Re3Sb2S3 (P-62m)

This crystal was modelled from Re3P2S3 (P-62m; itself a randomly generated crystal) by replacing P by Sb.

How was it computed?
The geometry is from PBEsol (VASP, 520 eV cutoff) under symmetry constraints. Values from the machine-learned potential PET-OMAD-S follow a separate relaxation.

Computing times, on virtual CPUs of a shared server
Method | k-points | One run
PBEsol (VASP) | 6×6×13 | 3.1 min on 1 CPU
PET-OMAD-S | n/a | under 1 s on 1 CPU
One run is the wall time to compute the 8-atom cell from scratch, at fixed geometry with those k-points, plus any analysis of its bands, orbitals and charges, which differs between methods.

A machine-learned potential finds that this structure, once disturbed, distorts and gains at least 20 meV per atom. The density of states is a broadened average over interpolated bands, and can be 20% or more from the value at the Fermi level itself. The formation energy's elemental references include the S8 molecule.

Where are the atoms?
The crystal is hexagonal (P-62m). Its primitive cell in JSON:
{"lattice_angstrom": [[7.104, 0.0, 0.0], [-3.552, 6.1523, 0.0], [0.0, 0.0, 3.246]], "species": ["Sb", "Sb", "S", "S", "S", "Re", "Re", "Re"], "fractional": [[0.6667, 0.3333, 0.0], [0.3333, 0.6667, 0.0], [0.2751, 0.0, 0.5], [0.0, 0.2751, 0.5], [0.7249, 0.7249, 0.5], [0.6136, 0.0, 0.5], [0.3864, 0.3864, 0.5], [0.0, 0.6136, 0.5]]}

What does the calculation predict?
Property | Method and value
Formation energy (eV/atom) | PBEsol gives 0.321, PET-OMAD-S gives 0.250
Volume per atom (Å³) | PBEsol gives 17.73, PET-OMAD-S gives 17.71
Bulk modulus (GPa) | PET-OMAD-S gives 155
Density of states at E_F (states/eV per atom) | PBEsol gives 0.60

It has no band gap in PBEsol, and the states at the Fermi level are mainly Re d. Local-orbital PBE in the program CP2K disagrees on the formation energy, giving 0.467 eV/atom.

What is known of its stability?
At 0 K, PET-OMAD-S finds it unstable, with imaginary vibration in a supercell of 32 atoms (down to 65i cm⁻¹). In PBEsol it is unstable against its elements.